Relaxed structures: P-3m1 MgBr2(0001) on F-43m AlP(110)

10 cells of MgBr2(0001) on 6 of AlP(110), with [1-100] along [1-1-2]; the film is strained by +1.0% and −1.0% in the plane and +0.5% along its normal. The learned potential PET-MAD placed the film on the substrate, for up to three pairs of terminations. DFT then relaxed up to 6 Å on each side of the interface, with the rest of the substrate held and the rest of the film rigid, and the same atoms of each slab alone.

The interface (60 Al, 60 Br, 30 Mg and 60 P atoms), relaxed in r2SCAN+rVV10:
210
Lattice="3.8633 5.4636 0 -15.4534 10.9272 0 0 0 50.4" pbc="T T F"
P -0.005 1.223 6.875
P -7.732 6.686 6.875
P -3.868 6.686 6.875
P -0.005 6.686 6.875
P -11.595 12.15 6.875
P -7.732 12.15 6.875
Al -1.936 2.326 7.482
Al -9.663 7.79 7.482
Al -5.799 7.79 7.482
Al -1.936 7.79 7.482
Al -13.526 13.253 7.482
Al -9.663 13.253 7.482
Al -0.001 0.003 8.897
Al -7.728 5.466 8.897
Al -3.864 5.466 8.897
Al -0.001 5.466 8.897
Al -11.591 10.93 8.897
Al -7.728 10.93 8.897
P -5.797 4.099 8.992
P -1.934 4.099 8.992
P 1.93 4.099 8.992
P -13.524 9.562 8.992
P -9.66 9.562 8.992
P -5.797 9.562 8.992
P 0 1.342 10.89
Al -1.93 2.717 10.929
P -7.727 6.806 10.89
P -3.863 6.806 10.89
P 0 6.806 10.89
Al -9.657 8.181 10.929
Al -5.794 8.181 10.929
Al -1.93 8.181 10.929
P -11.59 12.269 10.89
P -7.727 12.269 10.89
Al -13.52 13.644 10.929
Al -9.657 13.644 10.929
Al 0 0 12.837
P -5.795 4.098 12.837
P -1.932 4.098 12.837
P 1.932 4.098 12.837
Al -7.727 5.464 12.837
Al -3.863 5.464 12.837
Al 0 5.464 12.837
P -13.522 9.561 12.837
P -9.658 9.561 12.837
P -5.795 9.561 12.837
Al -11.59 10.927 12.837
Al -7.727 10.927 12.837
P 0 1.366 14.769
Al -1.932 2.732 14.769
Al 1.932 2.732 14.769
P -7.727 6.83 14.769
P -3.863 6.83 14.769
P 0 6.83 14.769
Al -9.658 8.195 14.769
Al -5.795 8.195 14.769
Al -1.932 8.195 14.769
P -11.59 12.293 14.769
P -7.727 12.293 14.769
Al -9.658 13.659 14.769
Al 0 0 16.7
P -5.795 4.098 16.7
P -1.932 4.098 16.7
P 1.932 4.098 16.7
Al -7.727 5.464 16.7
Al -3.863 5.464 16.7
Al 0 5.464 16.7
P -13.522 9.561 16.7
P -9.658 9.561 16.7
P -5.795 9.561 16.7
Al -11.59 10.927 16.7
Al -7.727 10.927 16.7
P 0 1.366 18.632
Al -1.932 2.732 18.632
Al 1.932 2.732 18.632
P -7.727 6.83 18.632
P -3.863 6.83 18.632
P 0 6.83 18.632
Al -9.658 8.195 18.632
Al -5.795 8.195 18.632
Al -1.932 8.195 18.632
P -11.59 12.293 18.632
P -7.727 12.293 18.632
Al -9.658 13.659 18.632
Al -3.865 5.451 20.547
Al -0.003 5.45 20.546
Al -11.59 10.917 20.547
Al -7.725 10.915 20.547
Al -3.864 10.918 20.549
Al -11.59 16.381 20.547
P -1.934 4.071 20.586
P 1.932 4.075 20.582
P -9.658 9.539 20.586
P -5.794 9.537 20.583
P -1.934 9.538 20.582
P -9.658 15.002 20.58
P 0 1.375 22.489
P -7.726 6.84 22.491
P -3.865 6.831 22.491
P -0.009 6.833 22.488
P -11.59 12.3 22.491
P -7.721 12.301 22.487
Al -1.94 2.737 22.58
Al 1.932 2.745 22.574
Al -9.654 8.211 22.583
Al -5.792 8.207 22.577
Al -1.939 8.206 22.573
Al -9.654 13.666 22.567
Al -3.87 5.069 24.013
Al -0.012 5.072 24.01
Al -11.584 10.538 24.012
Al -7.719 10.541 24.008
Al -3.866 10.546 24.016
Al -11.583 16 24.004
P -1.941 3.944 24.608
P 1.93 3.966 24.592
P -9.649 9.425 24.608
P -5.79 9.417 24.601
P -1.943 9.415 24.596
P -9.652 14.871 24.593
Br -7.715 5.772 27.851
Br -4.205 7.39 27.873
Br -10.854 7.951 27.939
Br -7.366 9.605 27.922
Br -1.498 1.392 28.03
Br -4.552 3.573 27.979
Br -1.085 5.235 28.014
Br -10.462 11.79 27.975
Br 1.957 3.03 28.099
Br -13.918 10.168 28.081
Mg -6.418 7.59 29.364
Mg -2.931 9.228 29.374
Mg -9.535 9.765 29.437
Mg -6.054 11.415 29.402
Mg -0.232 3.218 29.55
Mg -3.316 5.419 29.455
Mg 0.168 7.055 29.524
Mg -9.14 13.586 29.492
Mg 3.231 4.861 29.584
Mg -12.611 11.959 29.577
Br -5.544 5.603 30.895
Br -8.604 7.743 30.896
Br -5.128 9.404 30.868
Br -8.223 11.566 30.949
Br -2.434 3.43 31.011
Br -2.069 7.254 30.953
Br -11.679 9.925 30.999
Br 0.649 1.218 31.079
Br 1.035 5.06 31.055
Br -11.293 13.761 31.052
Br -1.544 1.373 34.251
Br 1.933 3.012 34.251
Br -4.635 3.558 34.251
Br -1.158 5.197 34.251
Br -7.726 5.744 34.251
Br -4.248 7.383 34.251
Br -10.816 7.929 34.251
Br -7.339 9.568 34.251
Br -13.907 10.115 34.251
Br -10.43 11.754 34.251
Mg -0.258 3.193 35.749
Mg 3.219 4.832 35.749
Mg -3.348 5.378 35.749
Mg 0.129 7.017 35.749
Mg -6.439 7.563 35.749
Mg -2.962 9.203 35.749
Mg -9.53 9.749 35.749
Mg -6.053 11.388 35.749
Mg -12.62 11.934 35.749
Mg -9.143 13.573 35.749
Br 0.643 1.188 37.247
Br -2.447 3.374 37.247
Br 1.03 5.013 37.247
Br -5.538 5.559 37.247
Br -2.061 7.198 37.247
Br -8.629 7.745 37.247
Br -5.152 9.384 37.247
Br -11.719 9.93 37.247
Br -8.242 11.569 37.247
Br -11.333 13.755 37.247
Br -1.548 1.36 40.549
Br 1.929 2.999 40.549
Br -4.639 3.546 40.549
Br -1.162 5.185 40.549
Br -7.73 5.731 40.549
Br -4.253 7.37 40.549
Br -10.82 7.917 40.549
Br -7.343 9.556 40.549
Br -13.911 10.102 40.549
Br -10.434 11.741 40.549
Mg -0.263 3.181 42.047
Mg 3.214 4.82 42.047
Mg -3.354 5.367 42.047
Mg 0.123 7.006 42.047
Mg -6.445 7.552 42.047
Mg -2.968 9.191 42.047
Mg -9.535 9.737 42.047
Mg -6.058 11.377 42.047
Mg -12.626 11.923 42.047
Mg -9.149 13.562 42.047
Br 0.637 1.173 43.551
Br -2.454 3.358 43.551
Br 1.023 4.997 43.551
Br -5.544 5.544 43.551
Br -2.067 7.183 43.551
Br -8.635 7.729 43.551
Br -5.158 9.368 43.551
Br -11.726 9.915 43.551
Br -8.249 11.553 43.551
Br -11.339 13.739 43.551

The strained slab of P-3m1 MgBr2(0001) alone (60 Br and 30 Mg atoms), relaxed in r2SCAN+rVV10:
90
Lattice="3.8633 5.4636 0 -15.4534 10.9272 0 0 0 28.8" pbc="T T F"
Br -1.497 1.431 6.635
Br 1.98 3.069 6.634
Br -4.588 3.617 6.635
Br -1.11 5.256 6.634
Br -7.679 5.8 6.633
Br -4.203 7.44 6.633
Br -10.77 7.986 6.633
Br -7.294 9.626 6.633
Br -13.86 10.172 6.633
Br -10.384 11.81 6.633
Mg -0.213 3.253 8.138
Mg 3.265 4.891 8.139
Mg -3.303 5.439 8.138
Mg 0.174 7.077 8.139
Mg -6.395 7.623 8.137
Mg -2.918 9.261 8.138
Mg -9.486 9.807 8.138
Mg -6.008 11.447 8.137
Mg -12.576 11.992 8.138
Mg -9.1 13.632 8.137
Br 0.687 1.243 9.635
Br -2.404 3.429 9.634
Br 1.074 5.068 9.635
Br -5.495 5.613 9.633
Br -2.016 7.253 9.635
Br -8.585 7.798 9.635
Br -5.108 9.437 9.634
Br -11.677 9.983 9.635
Br -8.199 11.622 9.634
Br -11.29 13.807 9.635
Br -1.549 1.369 12.867
Br 1.928 3.008 12.867
Br -4.64 3.554 12.867
Br -1.163 5.194 12.867
Br -7.73 5.74 12.867
Br -4.253 7.379 12.867
Br -10.821 7.925 12.867
Br -7.344 9.564 12.867
Br -13.912 10.111 12.867
Br -10.435 11.75 12.867
Mg -0.262 3.189 14.366
Mg 3.215 4.828 14.366
Mg -3.353 5.374 14.366
Mg 0.124 7.013 14.366
Mg -6.444 7.559 14.366
Mg -2.967 9.198 14.366
Mg -9.534 9.745 14.366
Mg -6.058 11.384 14.366
Mg -12.625 11.93 14.366
Mg -9.148 13.569 14.366
Br 0.639 1.184 15.863
Br -2.452 3.37 15.863
Br 1.025 5.009 15.863
Br -5.543 5.555 15.863
Br -2.066 7.194 15.863
Br -8.633 7.741 15.863
Br -5.157 9.38 15.863
Br -11.724 9.926 15.863
Br -8.247 11.565 15.863
Br -11.338 13.751 15.863
Br -1.553 1.356 19.165
Br 1.924 2.995 19.165
Br -4.644 3.542 19.165
Br -1.167 5.181 19.165
Br -7.734 5.727 19.165
Br -4.257 7.366 19.165
Br -10.825 7.913 19.165
Br -7.348 9.552 19.165
Br -13.916 10.098 19.165
Br -10.439 11.737 19.165
Mg -0.268 3.177 20.663
Mg 3.209 4.816 20.663
Mg -3.359 5.363 20.663
Mg 0.118 7.002 20.663
Mg -6.45 7.548 20.663
Mg -2.972 9.187 20.663
Mg -9.54 9.733 20.663
Mg -6.063 11.373 20.663
Mg -12.631 11.919 20.663
Mg -9.154 13.558 20.663
Br 0.632 1.169 22.167
Br -2.458 3.354 22.167
Br 1.019 4.993 22.167
Br -5.549 5.54 22.167
Br -2.072 7.179 22.167
Br -8.64 7.725 22.167
Br -5.163 9.364 22.167
Br -11.73 9.911 22.167
Br -8.253 11.55 22.167
Br -11.344 13.735 22.167
